Relaxed surfaces of Li3V4O12 (P-1)

Miller indices refer to the conventional cell with roughly a = 5.0 Å, b = 5.0 Å, c = 18.0 Å, alpha = 90.4°, beta = 91.4°, gamma = 119.7°. A slab's termination, or an adsorbate's site, needn't be the most stable one. Unless it was free, the lattice is the bulk crystal's, which may come from another functional.

A (001) slab (6 Li, 24 O and 8 V atoms), relaxed in r2SCAN+rVV10:
38
Lattice="4.9041 0 0 -2.4376 4.2609 0 0 0 31.9002" pbc="T T F"
Li 0.468 3.136 7.729
O 2.017 0.454 8.224
O -0.448 1.573 8.223
O 2.28 3.134 8.22
V 0.46 0.297 8.92
V 2.918 1.724 9.619
O 3.83 0.448 10.336
O 1.359 1.567 10.334
O -1.345 3.156 10.341
Li 0.479 3.149 11.286
Li 0.484 0.29 11.892
O 2.272 0.314 12.829
O -0.43 1.892 12.752
O 1.934 2.969 12.922
V 3.013 1.778 13.571
V 0.41 3.347 14.215
O -1.127 3.055 14.823
O 3.484 0.455 14.907
O 1.363 2.06 15.281
O 1.562 2.499 16.619
O -0.56 4.104 16.993
O -0.853 1.505 17.077
V 2.515 1.212 17.685
V -0.089 2.781 18.329
O 0.991 1.59 18.978
O 3.355 2.668 19.148
O 0.653 4.245 19.071
Li 4.879 0.008 20.008
Li 2.445 1.41 20.615
O -0.634 1.403 21.559
O 1.565 2.992 21.566
O -0.905 4.111 21.564
V 0.007 2.836 22.281
V 4.902 0.001 22.98
O 0.644 1.425 23.68
O -1.531 2.987 23.678
O 0.907 4.106 23.676
Li 2.456 1.423 24.171
